Relaxed crystal structures

LuCu2Be2 (I4/mmm), relaxed in PBEsol:
{"group": "I4/mmm", "cell": {"a": 3.75, "c": 9.316}, "sites": [["Lu", "2a", 0, 0, 0], ["Cu", "4d", 0, 0.5, 0.25], ["Be", "4e", 0, 0, 0.3812]]}

LaCu2Al2 (I4/mmm), relaxed in PBEsol:
{"group": "I4/mmm", "cell": {"a": 4.103, "c": 10.811}, "sites": [["La", "2a", 0, 0, 0], ["Al", "4d", 0, 0.5, 0.25], ["Cu", "4e", 0, 0, 0.3838]]}

SrCu2Ga2 (I4/mmm), relaxed in r2SCAN:
{"group": "I4/mmm", "cell": {"a": 4.22, "c": 10.571}, "sites": [["Sr", "2a", 0, 0, 0], ["Ga", "4d", 0, 0.5, 0.25], ["Cu", "4e", 0, 0, 0.3769]]}

HfCu2Si2 (I4/mmm), relaxed in PBEsol:
{"group": "I4/mmm", "cell": {"a": 3.692, "c": 10.168}, "sites": [["Hf", "2a", 0, 0, 0], ["Cu", "4d", 0, 0.5, 0.25], ["Si", "4e", 0, 0, 0.3888]]}
